Relaxed structures: amorphous Ni83P17

A learned potential made each cell by melting and quenching, and DFT then relaxed it at 0 K.

A cell of the glass, with its volume free (Ni86P18), relaxed in r2SCAN:
104
Lattice="10.3622 0 0 0 10.3622 0 0 0 10.3622" pbc="T T T"
Ni 1.891 1.503 0.059
P 3.464 6.139 0.124
Ni 9.24 8.962 0.118
Ni 7.949 0.624 0.237
Ni 6.775 2.617 0.206
Ni 2.833 3.769 0.312
Ni 0.176 6.993 0.419
Ni 6.947 8.616 0.59
Ni 5.147 4.459 0.735
Ni 3.71 10.219 0.674
Ni 9.392 2.435 0.825
Ni 9.722 4.711 0.781
P 8.435 6.725 0.817
Ni 2.359 7.843 0.931
P 10.214 0.377 1.011
Ni 1.63 5.447 1.413
Ni 5.947 0.379 1.563
Ni 4.83 8.341 1.637
Ni 6.426 6.29 1.67
P 3.263 1.858 1.803
Ni 1.089 3.067 1.779
Ni 7.512 4.206 1.857
Ni 1.818 0.127 2.061
Ni 0.074 8.726 2.231
Ni 7.741 1.924 2.329
Ni 5.357 2.571 2.283
Ni 3.862 6.25 2.277
Ni 8.363 10.062 2.469
Ni 3.358 3.906 2.728
Ni 9.781 6.072 2.721
Ni 8.056 7.682 2.752
P 3.019 8.669 2.791
Ni 10.253 1.304 3.012
P 6.336 9.161 2.988
P 5.543 4.779 3.068
Ni 9.353 3.614 3.226
Ni 1.581 7.031 3.229
Ni 4.012 0.224 3.314
Ni 1.168 4.615 3.535
Ni 2.208 1.919 3.811
Ni 5.77 7.085 3.79
Ni 6.313 0.89 4.017
Ni 7.006 3.365 4.023
Ni 1.496 9.382 4.156
P 9.73 9.907 4.248
Ni 9.94 7.753 4.514
Ni 4.642 2.79 4.646
Ni 4.021 5.411 4.635
Ni 8.546 1.446 4.726
Ni 7.745 9.108 4.69
Ni 3.357 7.758 4.759
P 2.618 3.796 4.978
Ni 5.348 9.185 5.016
Ni 7.878 6.707 5.06
Ni 0.433 3.018 5.167
Ni 9.759 5.352 5.188
Ni 1.757 5.945 5.348
Ni 6.23 5.102 5.439
Ni 0.678 0.759 5.541
P 8.608 3.561 5.573
P 4.83 0.891 5.676
Ni 3.014 10.043 5.802
P 5.17 7.106 5.898
Ni 1.286 8.133 6.196
Ni 2.795 2.014 6.263
Ni 6.724 2.862 6.39
Ni 9.238 9.68 6.446
Ni 6.867 0.389 6.451
Ni 4.483 3.973 6.747
Ni 6.956 8.134 6.818
Ni 9.381 7.232 6.977
Ni 8.987 1.736 7.072
Ni 2.139 4.301 7.096
Ni 7.954 5.115 7.195
Ni 3.366 6.659 7.179
Ni 10.081 3.933 7.272
P 0.751 5.962 7.255
Ni 4.891 9.462 7.386
P 0.901 2.065 7.59
P 2.819 8.8 7.577
Ni 4.968 1.715 7.728
Ni 5.825 6.023 7.658
Ni 1.103 10.171 7.682
P 7.135 1.636 8.436
P 9.789 8.922 8.403
Ni 7.829 9.841 8.488
Ni 2.87 2.665 8.569
Ni 6.115 3.757 8.589
Ni 1.197 7.677 8.623
Ni 3.246 0.3 8.762
Ni 4.047 4.806 8.877
Ni 9.687 5.592 8.931
P 6.072 8.423 8.893
Ni 8.554 3.236 9.03
Ni 7.957 7.31 9.008
Ni 10.01 1.006 9.207
Ni 1.747 5.463 9.291
Ni 3.836 8.289 9.408
Ni 5.716 0.155 9.531
Ni 0.624 3.342 9.496
Ni 5.501 6.616 9.917
Ni 7.462 5.119 9.997
Ni 1.259 9.568 10.11
Ni 4.48 2.099 10.298

A cell of the glass, with its volume free (Ni81P16), relaxed in r2SCAN:
97
Lattice="10.1477 0 0 0 10.1477 0 0 0 10.1477" pbc="T T T"
Ni 8.128 0.677 0.147
P 4.02 1.168 0.104
Ni 2.563 9.694 0.09
Ni 1.934 2.298 0.18
Ni 5.351 7.229 0.268
P 1.092 8.136 0.364
Ni 7.722 6.837 0.539
Ni 0.324 0.335 0.828
Ni 8.679 4.679 0.754
Ni 3.622 4.925 0.767
Ni 9.579 2.502 0.891
Ni 7.185 2.78 1.138
Ni 6.873 9.056 1.091
Ni 4.789 2.877 1.172
Ni 1.041 4.488 1.361
Ni 6.204 5.174 1.506
Ni 9.955 6.744 1.461
Ni 5.602 0.684 1.657
Ni 4.202 8.716 1.883
Ni 3.11 0.986 2.089
P 2.765 3.224 2.08
P 4.364 6.465 2.077
Ni 2.209 6.752 2.204
Ni 1.714 9.185 2.198
Ni 8.207 0.97 2.453
Ni 8.584 8.459 2.559
Ni 6.226 7.387 2.748
Ni 0.925 2.204 2.778
Ni 8.716 3.425 2.904
Ni 8.234 5.879 2.9
P 10.073 0.047 3.002
Ni 4.483 4.299 3.045
Ni 6.203 2.255 3.322
P 0.401 5.779 3.295
P 6.725 4.31 3.402
Ni 6.622 9.77 3.609
P 4.46 0.088 3.685
Ni 2.079 4.413 3.745
Ni 0.626 7.929 3.738
Ni 3.021 8.529 4.021
Ni 3.546 2.181 4.125
Ni 3.8 6.257 4.141
Ni 1.591 0.384 4.356
Ni 9.395 1.713 4.514
P 7.458 7.918 4.532
Ni 9.982 4.303 4.77
Ni 9.164 9.29 4.788
Ni 6.688 5.896 4.905
Ni 9.199 6.685 5.042
Ni 5.309 8.224 5.075
Ni 7.64 3.484 5.243
Ni 5.224 3.763 5.199
Ni 5.63 1.136 5.32
Ni 1.571 6.339 5.266
Ni 1.366 2.589 5.417
P 7.763 1.39 5.889
Ni 3.647 9.952 5.894
Ni 2.795 4.389 6.045
P 3.341 7.676 6.009
Ni 1.358 8.72 6.084
Ni 7.163 9.434 6.215
Ni 4.665 6.002 6.27
P 8.695 5.079 6.428
Ni 3.772 2.178 6.547
P 1.805 0.773 6.58
Ni 9.829 0.428 6.655
Ni 7.642 7.178 6.943
Ni 9.316 2.871 6.958
Ni 0.639 4.838 7.12
Ni 6.649 4.902 7.235
Ni 6.254 2.508 7.281
P 4.595 4.048 7.251
Ni 10.109 7.166 7.285
Ni 5.377 0.213 7.561
Ni 2.352 6.477 7.569
Ni 5.3 7.886 7.592
Ni 1.672 2.717 7.781
P 8.924 8.908 7.806
Ni 7.834 0.781 7.99
Ni 3.149 8.637 8.014
Ni 3.084 0.791 8.325
Ni 0.84 9.322 8.52
Ni 8.607 5.485 8.594
Ni 4.504 5.688 8.684
P 6.614 6.466 8.823
Ni 10.079 1.456 8.905
Ni 7.051 8.769 8.91
Ni 4.015 3.047 9.022
Ni 2.273 4.665 9.031
Ni 8.101 2.947 9.062
Ni 0.134 3.83 9.262
Ni 0.625 6.262 9.422
Ni 6.056 1.541 9.503
Ni 6.173 4.14 9.526
Ni 4.856 9.403 9.665
Ni 2.949 7.152 9.93
Ni 9.161 8.621 10.088

A cell of the glass, with its volume free (Ni85P18), relaxed in r2SCAN:
103
Lattice="10.3607 0 0 0 10.3607 0 0 0 10.3607" pbc="T T T"
Ni 5.228 7.069 0.143
Ni 0.279 7.191 0.069
P 3.399 9.871 0.134
Ni 2.175 1.29 0.203
Ni 6.579 3.535 0.226
Ni 1.144 9.495 0.235
Ni 4.591 4.709 0.612
Ni 0.062 2.412 0.674
Ni 4.528 2.328 0.755
Ni 2.184 5.799 0.906
P 7.564 1.699 1.028
Ni 6.823 5.774 1.076
Ni 7.166 8.452 1.245
Ni 5.964 0.305 1.328
Ni 9.3 0.43 1.366
Ni 9.209 5.924 1.472
Ni 4.537 8.713 1.553
Ni 8.503 3.572 1.726
P 1.771 2.42 1.995
Ni 9.891 8.507 1.968
Ni 0.694 4.335 2.108
Ni 3.677 0.583 2.211
Ni 4.081 6.331 2.153
Ni 2.177 8.222 2.2
Ni 1.278 0.235 2.406
P 0.65 6.632 2.419
Ni 3.186 4.024 2.486
Ni 5.731 4.445 2.837
Ni 6.112 7.186 2.926
P 4.694 2.515 2.98
P 7.751 5.345 2.992
Ni 6.761 1.774 3.175
Ni 10.221 2.184 3.159
Ni 7.69 9.808 3.171
Ni 8.455 7.384 3.436
P 9.777 10.13 3.468
P 3.932 7.925 3.636
Ni 5.382 9.613 3.567
Ni 2.291 6.249 3.801
Ni 2.542 1.947 3.98
Ni 9.815 5.401 3.969
Ni 8.081 3.503 4.226
Ni 0.513 8.2 4.221
Ni 2.962 9.75 4.186
Ni 1.543 4.032 4.52
Ni 4.687 1.219 4.648
Ni 4.607 6.063 4.64
Ni 0.902 0.378 4.868
Ni 8.803 1.236 4.909
Ni 6.806 8.174 4.91
Ni 6.989 5.54 5.015
P 10.072 3.146 5.106
Ni 5.632 3.46 5.053
Ni 8.85 9.285 5.355
Ni 6.603 0.15 5.534
P 2.89 5.252 5.754
Ni 8.818 6.985 5.8
P 7.201 2.267 5.946
Ni 0.831 6.167 5.853
Ni 4.503 8.643 5.869
Ni 3.436 3.157 6.095
Ni 1.975 9.014 6.206
Ni 9.043 4.683 6.258
P 5.843 6.881 6.292
Ni 3.259 0.646 6.405
Ni 1.238 2.163 6.362
P 0.065 8.166 6.485
Ni 4.918 5.007 6.916
Ni 10.216 0.095 6.977
Ni 5.372 1.913 7.012
Ni 9.229 2.339 7.04
Ni 2.812 6.915 7.193
Ni 6.819 8.67 7.303
P 5.268 10.163 7.443
Ni 7.448 6.101 7.51
Ni 1.784 4.542 7.636
Ni 7.763 0.593 7.652
Ni 7.087 3.588 7.76
Ni 9.945 6.273 8.042
P 2.715 2.485 8.095
Ni 8.986 8.679 8.1
Ni 3.437 9.117 8.144
Ni 5.025 7.327 8.197
Ni 1.738 0.437 8.295
P 9.48 4.092 8.28
Ni 1.082 8.378 8.406
Ni 0.635 2.564 8.766
Ni 4.616 3.399 8.793
Ni 4.046 0.988 8.967
P 1.623 6.281 9.019
Ni 3.639 5.609 9.098
Ni 6.008 5.324 9.155
Ni 9.924 0.422 9.287
Ni 6.241 1.578 9.367
Ni 8.544 2.425 9.488
Ni 7.477 7.416 9.524
Ni 5.471 9.355 9.568
Ni 8.284 5.094 9.707
Ni 7.663 10.186 9.948
Ni 0.317 4.724 10.015
Ni 2.933 7.776 10.118
Ni 2.527 3.616 10.153
P 9.222 8.808 10.28

A cell of the glass, with its volume free (Ni81P16), relaxed in r2SCAN:
97
Lattice="10.1265 0 0 0 10.1265 0 0 0 10.1265" pbc="T T T"
Ni 3.093 9.732 0.001
Ni 9.484 8.922 0.336
P 1.477 1.09 0.588
P 0.441 4.578 0.604
Ni 5.131 8.325 0.604
Ni 3.477 1.86 0.925
Ni 6.457 3.918 0.927
Ni 0.354 6.819 0.933
P 5.442 0.332 1.037
Ni 8.032 6.841 1.017
Ni 3.735 4.387 1.196
Ni 7.381 1.571 1.458
Ni 5.633 6.215 1.535
Ni 7.299 9.224 1.457
Ni 9.732 0.797 1.642
Ni 3.063 7.421 1.56
Ni 1.414 9.286 1.785
Ni 1.266 2.888 1.88
Ni 9.038 3.475 1.858
Ni 1.74 5.287 2.24
Ni 5.219 2.222 2.427
Ni 3.838 9.874 2.363
Ni 9.193 8.363 2.687
P 5.27 4.385 2.762
Ni 7.424 5.013 2.847
P 1.122 7.401 2.89
P 7.217 7.201 2.98
Ni 9.673 5.872 3.179
Ni 6.002 0.126 3.261
Ni 2.204 1.177 3.262
Ni 3.183 3.386 3.312
Ni 3.756 5.901 3.278
Ni 5.154 7.93 3.276
Ni 8.28 0.404 3.428
Ni 7.377 2.615 3.62
Ni 10.01 2.062 3.739
Ni 2.728 8.471 3.902
Ni 0.492 9.881 4.031
P 8.922 4.033 4.158
Ni 1.038 4.073 4.299
Ni 4.23 1.268 4.44
Ni 5.776 5.705 4.523
Ni 7.281 8.666 4.544
Ni 5.296 3.329 4.617
Ni 1.771 6.332 4.738
Ni 8.024 6.3 4.946
Ni 9.951 7.763 4.861
Ni 6.545 1.15 5.331
Ni 3.453 4.707 5.384
Ni 4.084 7.076 5.449
Ni 4.928 9.304 5.368
Ni 2.497 2.522 5.546
Ni 2.515 0.125 5.611
Ni 8.756 10.105 5.632
Ni 8.684 2.388 5.73
P 0.59 1.257 5.774
Ni 7.025 4.094 6.045
Ni 9.471 4.839 6.117
P 2.26 8.093 6.08
Ni 6.289 7.369 6.19
P 1.471 4.75 6.386
Ni 0.591 9.291 6.744
Ni 4.86 2.857 6.825
Ni 8.55 7.889 6.753
P 4.928 0.679 6.934
Ni 5.159 5.397 6.899
Ni 0.625 6.781 6.945
Ni 6.866 9.555 7.088
Ni 0.899 2.75 7.382
Ni 6.933 1.817 7.596
Ni 7.623 5.845 7.576
Ni 2.989 6.59 7.574
Ni 9.302 1.083 7.675
Ni 3.025 4.138 7.723
Ni 3.353 9.175 7.666
Ni 8.658 3.482 7.875
Ni 5.257 7.555 8.244
Ni 3.431 1.545 8.336
P 9.242 9.154 8.375
Ni 0.482 4.886 8.483
Ni 6.282 4.052 8.556
Ni 1.277 0.544 8.668
Ni 9.346 6.935 8.913
Ni 5.36 9.905 8.918
Ni 1.307 8.177 9.032
Ni 7.301 8.234 9.181
P 4.163 3.413 9.417
Ni 4.557 5.576 9.362
Ni 7.85 0.438 9.506
P 3.41 7.656 9.475
P 6.664 6.118 9.585
P 7.73 2.658 9.66
Ni 1.964 3.25 9.693
Ni 5.649 1.954 9.763
Ni 9.865 2.342 9.787
Ni 8.505 4.79 9.894
Ni 2.217 5.835 9.879

A cell of the glass, with its volume free (Ni85P18), relaxed in r2SCAN:
103
Lattice="10.3481 0 0 0 10.3481 0 0 0 10.3481" pbc="T T T"
Ni 3.915 8.602 0.002
Ni 8.726 3.878 0.122
P 7.782 1.931 0.23
Ni 2.973 3.035 0.178
Ni 6.392 4.779 0.151
Ni 1.609 7.904 0.329
Ni 7.672 6.775 0.526
Ni 3.581 0.822 0.646
P 1.457 1.396 0.631
Ni 9.957 5.948 0.7
Ni 0.03 10.125 0.809
Ni 6.321 0.386 0.896
Ni 0.706 3.462 0.879
Ni 4.103 6.095 0.894
Ni 8.092 9.099 0.986
Ni 5.743 7.853 1.454
Ni 4.641 3.922 1.654
P 2.57 4.493 1.779
Ni 6.99 3.107 1.87
P 8.015 5.188 1.912
Ni 10.235 8.05 2.124
Ni 8.452 0.953 2.181
Ni 5.011 1.758 2.194
Ni 3.19 7.831 2.23
Ni 4.495 9.755 2.246
Ni 2.051 10.032 2.229
Ni 1.483 6.226 2.307
Ni 2.735 2.356 2.475
Ni 9.346 3.614 2.536
Ni 5.987 5.569 2.613
Ni 0.433 1.681 2.657
Ni 7.649 7.198 3.018
P 8.651 9.115 3.104
Ni 6.601 9.591 3.126
Ni 3.662 5.643 3.347
Ni 9.711 5.837 3.267
Ni 1.307 4.032 3.562
Ni 0.137 9.997 3.722
Ni 5.144 7.701 3.812
Ni 6.538 1.573 3.861
Ni 1.569 8.052 3.948
P 8.598 2.252 3.992
Ni 3.862 0.95 4.087
Ni 4.855 3.431 4.103
Ni 7.264 4.072 4.142
P 3.449 9.138 4.062
P 1.809 2.043 4.442
Ni 9.693 7.862 4.627
Ni 8.303 0.143 4.698
Ni 9.535 4.054 5.007
Ni 1.112 5.878 4.975
Ni 5.645 5.617 5.073
Ni 8.241 6.076 5.156
Ni 7.225 8.251 5.194
Ni 10.19 1.671 5.343
Ni 5.388 9.857 5.349
Ni 1.991 10.283 5.292
Ni 3.25 7.165 5.374
Ni 3.266 4.732 5.457
P 5.366 1.753 5.599
Ni 3.271 2.211 6.048
Ni 7.732 2.102 6.112
Ni 1.239 3.584 6.141
P 5.246 7.659 6.054
Ni 10.144 9.735 6.204
Ni 1.069 7.687 6.481
Ni 7.6 4.447 6.601
Ni 9.998 5.516 6.833
Ni 5.267 3.574 6.856
Ni 9.013 7.683 6.87
Ni 7.823 9.867 6.926
Ni 3.698 0.083 7.146
Ni 6.872 6.735 7.132
Ni 4.499 5.96 7.28
Ni 1.156 1.277 7.448
P 3.119 3.862 7.444
P 1.695 9.506 7.41
P 9.222 1.061 7.517
Ni 5.958 1.151 7.528
Ni 9.563 3.231 7.548
Ni 2.063 5.759 7.6
Ni 3.369 8.13 7.713
Ni 5.785 8.943 7.713
P 6.296 4.924 8.314
Ni 3.687 2.05 8.519
Ni 7.296 2.922 8.602
Ni 10.123 9.547 8.642
Ni 1.447 3.288 8.713
Ni 0.192 6.95 8.714
Ni 8.336 5.666 8.753
Ni 7.991 8.187 8.917
P 10.301 4.744 9.119
Ni 7.711 0.322 9.175
Ni 4.258 4.544 9.236
Ni 4.878 0.12 9.27
P 3.285 6.748 9.317
Ni 5.606 6.877 9.369
Ni 2.148 10.199 9.413
Ni 9.893 1.685 9.603
P 6.238 8.926 9.964
Ni 5.454 2.42 10.195
Ni 1.865 5.386 10.161
P 9.738 8.103 10.324

A cell of the glass, with its volume free (Ni81P16), relaxed in r2SCAN:
97
Lattice="10.1435 0 0 0 10.1435 0 0 0 10.1435" pbc="T T T"
P 5.745 3.265 0.335
Ni 0.879 0.84 0.445
Ni 6.512 5.377 0.602
Ni 3.475 7.99 0.563
Ni 1.463 4.374 0.708
Ni 9.545 9.124 0.727
Ni 8.218 7.16 0.788
Ni 7.028 1.531 1.014
Ni 3.01 0.135 1.113
Ni 9.124 4.776 1.098
P 2.273 2.288 1.223
P 0.361 6.548 1.315
P 4.756 6.526 1.434
P 9.063 1.02 1.476
Ni 5.407 9.758 1.457
Ni 4.425 4.45 1.655
Ni 1.474 8.379 1.714
Ni 4.442 2.019 1.836
Ni 0.253 2.653 2.039
Ni 2.635 6.087 1.991
Ni 6.422 7.647 2.17
Ni 6.905 3.642 2.251
Ni 7.745 9.681 2.358
Ni 9.422 7.846 2.832
Ni 0.352 0.11 2.883
Ni 2.474 3.802 2.901
Ni 3.87 7.96 3.031
P 4.04 0.037 3.091
Ni 0.466 5.2 3.086
Ni 8.077 5.798 3.082
P 8.925 3.781 3.236
Ni 6.251 1.403 3.322
Ni 2.368 1.476 3.365
Ni 5.718 5.599 3.393
Ni 8.625 1.666 3.589
Ni 4.839 3.414 3.816
Ni 1.653 7.185 3.87
Ni 5.841 9.276 4.022
P 7.447 7.636 4.085
Ni 3.487 5.569 4.256
Ni 0.643 2.854 4.429
P 0.402 8.766 4.523
Ni 7.138 3.556 4.616
Ni 2.498 9.498 4.596
Ni 8.479 9.524 4.668
Ni 4.36 1.293 4.84
Ni 5.016 7.176 5.031
Ni 9.602 6.882 5.08
Ni 2.946 3.398 5.21
Ni 0.381 0.625 5.288
Ni 9.274 4.528 5.285
Ni 1.427 5.226 5.354
Ni 7.209 5.989 5.505
Ni 6.63 0.728 5.647
Ni 5.255 4.718 5.887
Ni 8.817 2.037 6.014
Ni 2.726 7.461 5.957
Ni 6.874 8.374 6.065
Ni 2.414 1.285 6.248
P 5.932 2.708 6.201
Ni 4.405 9.294 6.17
Ni 0.82 3.256 6.728
Ni 0.329 8.449 6.833
Ni 7.673 3.927 7.007
Ni 3.432 5.501 7.049
P 2.28 9.435 7.056
Ni 8.384 9.991 7.057
Ni 4.694 1.306 7.218
Ni 8.894 6.057 7.188
Ni 5.229 7.223 7.29
Ni 1.174 6.222 7.428
Ni 3.147 3.138 7.511
Ni 0.514 0.714 7.776
Ni 7.066 1.683 7.906
Ni 5.999 9.566 7.979
P 9.277 2.651 8.062
Ni 6.434 5.593 8.136
Ni 5.384 3.526 8.257
Ni 7.663 7.813 8.3
Ni 3.345 8.008 8.304
Ni 2.895 0.716 8.721
P 2.207 4.669 8.734
P 9.376 9.168 8.718
Ni 10.032 4.597 8.809
Ni 1.261 2.617 9.082
Ni 9.876 7.12 9.198
P 8.183 5.712 9.307
Ni 1.377 8.967 9.317
Ni 8.834 1.057 9.444
Ni 4.193 5.64 9.429
Ni 7.756 3.521 9.535
Ni 5.253 1.307 9.561
P 4.505 9.468 9.576
Ni 1.879 6.537 9.807
Ni 5.721 7.59 9.772
Ni 3.557 3.171 9.889
Ni 7.246 9.47 10.067
